Relaxed structures from a DFT study of the Σ3 (77-8)/(-1-14)[1-10] asymmetric tilt grain boundary in bcc Mo

They can include metastable forms and reference structures, such as a clean host or a free molecule. Learned potentials proposed many of the starting structures, and made any amorphous part.

One form of the boundary (Mo107), relaxed in r2SCAN:
107
Lattice="4.4559 0 0 -2.2279 14.1785 0.0054 0 0.5961 26.6877" pbc="T T T"
Mo 3.342 1.925 0.137
Mo 1.114 5.773 0.383
Mo -1.114 9.629 0.604
Mo 1.114 13.484 0.871
Mo 1.114 3.144 1.135
Mo 3.342 6.994 1.354
Mo 1.114 10.861 1.591
Mo 1.114 0.523 1.866
Mo 3.342 4.36 2.121
Mo 1.114 8.231 2.341
Mo -1.114 12.084 2.583
Mo 3.342 1.742 2.87
Mo 1.114 5.596 3.101
Mo -1.114 9.46 3.283
Mo 1.114 13.295 3.598
Mo 1.114 2.964 3.857
Mo 3.342 6.827 4.063
Mo 1.114 10.688 4.318
Mo 1.114 0.341 4.584
Mo 3.342 4.206 4.842
Mo 1.114 8.045 5.045
Mo -1.114 11.942 5.307
Mo 3.342 1.526 5.583
Mo 1.114 5.374 5.844
Mo -1.114 9.484 5.934
Mo 1.114 13.07 6.298
Mo 1.114 2.728 6.61
Mo 3.342 7.127 6.749
Mo 1.114 9.45 7.413
Mo -1.114 14.267 7.36
Mo 3.342 4.659 7.519
Mo -1.114 11.637 8.075
Mo 3.342 2.131 8.222
Mo 1.114 6.841 8.191
Mo 1.114 4.231 8.944
Mo -1.114 8.967 8.868
Mo 1.114 13.728 8.925
Mo 1.114 11.098 9.519
Mo 1.114 1.633 9.657
Mo 3.342 6.324 9.682
Mo -1.114 13.168 10.33
Mo 3.342 3.699 10.438
Mo 1.114 8.445 10.365
Mo 3.342 1.083 11.145
Mo -1.114 10.554 11.061
Mo 1.114 5.806 11.153
Mo -1.114 7.921 11.849
Mo 1.114 12.644 11.825
Mo 1.114 3.181 11.896
Mo 1.114 10.031 12.534
Mo 1.114 0.563 12.599
Mo 3.342 5.287 12.639
Mo 1.114 7.392 13.344
Mo -1.114 12.121 13.3
Mo 3.342 2.663 13.387
Mo -1.114 9.498 14.049
Mo 1.114 14.221 14.088
Mo 1.114 4.753 14.154
Mo 3.342 6.864 14.838
Mo 1.114 11.604 14.792
Mo 1.114 2.141 14.862
Mo 1.114 8.979 15.535
Mo -1.114 13.702 15.543
Mo 3.342 4.231 15.627
Mo -1.114 11.086 16.249
Mo 1.114 6.34 16.323
Mo 3.342 1.616 16.358
Mo -1.114 8.461 17.005
Mo 1.114 13.151 17.031
Mo 1.114 3.687 17.169
Mo 1.114 10.553 17.744
Mo 1.114 1.057 17.762
Mo 3.342 5.817 17.82
Mo 1.114 7.944 18.497
Mo -1.114 12.654 18.465
Mo 3.342 3.148 18.612
Mo -1.114 10.125 19.168
Mo 3.342 0.517 19.328
Mo 1.114 5.335 19.274
Mo -1.114 7.658 19.938
Mo 1.114 12.056 20.077
Mo 1.114 1.715 20.389
Mo 3.342 5.3 20.753
Mo 1.114 9.411 20.843
Mo -1.114 13.259 21.104
Mo 3.342 2.843 21.38
Mo 1.114 6.74 21.643
Mo -1.114 10.578 21.846
Mo 1.114 14.443 22.103
Mo 1.114 4.097 22.37
Mo -1.114 7.958 22.625
Mo 1.114 11.82 22.83
Mo 1.114 1.49 23.09
Mo 3.342 5.325 23.404
Mo 1.114 9.188 23.586
Mo -1.114 13.043 23.817
Mo 3.342 2.701 24.105
Mo 1.114 6.554 24.346
Mo -1.114 10.424 24.566
Mo 1.114 14.262 24.821
Mo 1.114 3.924 25.096
Mo -1.114 7.791 25.333
Mo 1.114 11.641 25.552
Mo 1.114 1.301 25.816
Mo 3.342 5.155 26.083
Mo 1.114 9.012 26.304
Mo -1.114 12.86 26.551

One form of the boundary (Mo210), relaxed in r2SCAN:
210
Lattice="8.9117 0 -0.0018 -2.2279 14.1785 0.0121 0.0071 2.3489 26.1857" pbc="T T T"
Mo 2.223 9.017 0.136
Mo 6.688 9.016 0.136
Mo 0 12.862 0.378
Mo 4.456 12.865 0.376
Mo -0.002 2.539 0.612
Mo 4.459 2.538 0.612
Mo 2.227 6.393 0.868
Mo 6.685 6.391 0.872
Mo -0.001 10.24 1.131
Mo 4.458 10.236 1.128
Mo 2.231 14.087 1.363
Mo 6.682 14.086 1.364
Mo 2.229 3.769 1.589
Mo 6.684 3.769 1.612
Mo -0.002 7.619 1.866
Mo 4.459 7.616 1.864
Mo 2.229 11.459 2.122
Mo 6.685 11.461 2.12
Mo 2.228 1.137 2.341
Mo 6.685 1.13 2.354
Mo -0.012 4.993 2.587
Mo 4.469 4.991 2.585
Mo 2.228 8.842 2.859
Mo 6.686 8.836 2.862
Mo 0.002 12.689 3.102
Mo 4.456 12.673 3.104
Mo -0.01 2.37 3.311
Mo 4.468 2.369 3.312
Mo 2.229 6.232 3.566
Mo 6.686 6.214 3.592
Mo 4.466 10.047 3.86
Mo -0.007 10.058 3.863
Mo 2.232 13.921 4.076
Mo 6.682 13.917 4.076
Mo 2.229 3.629 4.246
Mo 6.685 3.562 4.373
Mo -0.016 7.436 4.584
Mo 4.475 7.43 4.582
Mo 2.226 11.294 4.843
Mo 6.688 11.293 4.84
Mo 2.228 1.008 5.015
Mo 6.687 0.932 5.055
Mo -0.048 4.837 5.281
Mo 4.507 4.838 5.28
Mo 6.688 8.625 5.608
Mo 2.227 8.68 5.586
Mo 0.001 12.527 5.803
Mo 4.457 12.466 5.808
Mo 0.009 2.246 6.027
Mo 4.451 2.246 6.027
Mo 6.69 5.947 6.344
Mo 2.227 6.139 6.254
Mo -0.006 9.839 6.57
Mo 4.466 9.81 6.575
Mo 2.228 13.85 6.794
Mo 6.687 13.849 6.798
Mo 2.231 3.776 6.865
Mo -0.036 7.09 7.35
Mo 4.498 7.072 7.359
Mo 6.685 1.957 7.559
Mo 2.23 11.288 7.572
Mo 6.685 11.292 7.569
Mo 2.229 1.532 7.668
Mo -0.085 4.159 8.16
Mo 4.547 4.16 8.159
Mo 2.226 8.732 8.289
Mo 6.69 8.763 8.316
Mo 4.457 13.516 8.312
Mo 0 13.362 8.406
Mo -0.029 1.419 9.04
Mo 4.488 1.418 9.041
Mo 2.232 6.154 8.974
Mo 6.684 6.239 9.037
Mo 0.005 10.874 9.103
Mo 4.454 10.912 9.07
Mo 2.23 3.527 9.698
Mo 6.686 3.588 9.654
Mo 0.013 8.311 9.764
Mo 4.447 8.325 9.752
Mo 2.248 12.979 9.817
Mo 6.667 12.979 9.819
Mo 0.007 5.67 10.4
Mo 4.453 5.671 10.402
Mo 2.236 10.374 10.548
Mo 6.679 10.375 10.548
Mo 4.457 15.097 10.513
Mo 0.002 15.062 10.556
Mo -0.006 3.03 11.174
Mo 4.464 3.032 11.172
Mo 2.232 7.746 11.22
Mo 6.684 7.755 11.232
Mo 0.001 12.449 11.312
Mo 4.457 12.471 11.285
Mo 2.23 5.118 11.923
Mo 6.684 5.135 11.93
Mo 0.003 9.836 12.018
Mo 4.455 9.845 12.01
Mo 2.231 14.564 12.007
Mo 6.683 14.566 12.006
Mo 2.229 2.502 12.687
Mo 6.685 2.515 12.663
Mo 0.006 7.222 12.686
Mo 4.452 7.228 12.685
Mo 2.233 11.937 12.787
Mo 6.681 11.938 12.79
Mo 0.005 4.611 13.394
Mo 4.453 4.612 13.396
Mo 2.234 9.321 13.499
Mo 6.68 9.327 13.498
Mo 0.001 14.033 13.521
Mo 4.456 14.047 13.496
Mo 0.003 1.983 14.178
Mo 4.455 1.985 14.177
Mo 2.23 6.704 14.174
Mo 6.682 6.712 14.166
Mo 0.002 11.414 14.254
Mo 4.455 11.431 14.261
Mo 2.229 4.078 14.898
Mo 6.684 4.1 14.872
Mo 0.002 8.794 14.952
Mo 4.454 8.803 14.963
Mo 2.221 13.517 15.012
Mo 6.691 13.519 15.009
Mo 6.684 1.487 15.628
Mo 0.007 6.174 15.635
Mo 4.45 6.175 15.636
Mo 2.229 1.451 15.67
Mo 2.233 10.878 15.782
Mo 6.678 10.878 15.783
Mo 0.019 3.57 16.364
Mo 4.438 3.57 16.367
Mo 2.239 8.224 16.432
Mo 6.673 8.238 16.42
Mo -0.001 12.961 16.529
Mo 4.456 13.022 16.485
Mo 2.232 5.637 17.114
Mo 6.681 5.675 17.081
Mo 0.001 10.31 17.147
Mo 2.198 15.131 17.143
Mo 6.714 15.13 17.144
Mo 4.454 10.395 17.21
Mo 6.685 3.187 17.777
Mo 2.228 3.033 17.872
Mo -0.004 7.786 17.868
Mo 4.459 7.817 17.895
Mo 2.139 12.389 18.025
Mo 6.771 12.39 18.024
Mo 4.456 15.016 18.516
Mo 0.001 5.257 18.615
Mo 4.456 5.261 18.612
Mo 0.001 14.592 18.624
Mo 2.187 9.477 18.825
Mo 6.722 9.458 18.834
Mo 4.454 12.773 19.319
Mo -0.001 2.7 19.386
Mo 4.458 2.699 19.39
Mo 2.219 6.739 19.609
Mo 6.692 6.71 19.613
Mo -0.005 10.602 19.84
Mo 4.458 10.409 19.93
Mo 2.235 14.303 20.157
Mo 6.677 14.303 20.157
Mo 6.684 4.022 20.381
Mo 2.229 4.083 20.376
Mo -0.002 7.923 20.576
Mo 4.459 7.869 20.598
Mo 2.178 11.711 20.903
Mo 6.733 11.712 20.903
Mo -0.001 15.617 21.128
Mo 4.457 15.541 21.169
Mo -0.002 5.256 21.344
Mo 4.459 5.255 21.341
Mo 2.211 9.119 21.602
Mo 6.702 9.113 21.6
Mo 0 12.987 21.81
Mo 4.457 12.92 21.938
Mo 0.004 2.632 22.108
Mo 4.454 2.628 22.108
Mo 2.22 6.502 22.324
Mo 6.693 6.49 22.321
Mo 0 10.334 22.591
Mo 4.456 10.317 22.617
Mo 2.218 14.18 22.872
Mo 6.695 14.179 22.873
Mo 2.229 3.876 23.08
Mo 6.684 3.86 23.082
Mo 0 7.713 23.322
Mo 4.458 7.707 23.325
Mo 2.217 11.558 23.598
Mo 6.697 11.556 23.597
Mo 0.001 15.418 23.83
Mo 4.457 15.412 23.843
Mo 0.001 5.088 24.064
Mo 4.457 5.089 24.062
Mo 2.227 8.933 24.32
Mo 6.687 8.93 24.318
Mo 0.001 12.78 24.572
Mo 4.456 12.78 24.594
Mo 0.003 2.463 24.82
Mo 4.455 2.462 24.821
Mo 2.228 6.313 25.055
Mo 6.686 6.308 25.053
Mo 0 10.158 25.312
Mo 4.459 10.156 25.316
Mo 2.227 14.01 25.572
Mo 6.688 14.01 25.572
Mo 2.229 3.684 25.807
Mo 6.686 3.687 25.805
Mo -0.003 7.533 26.047
Mo 4.462 7.532 26.048
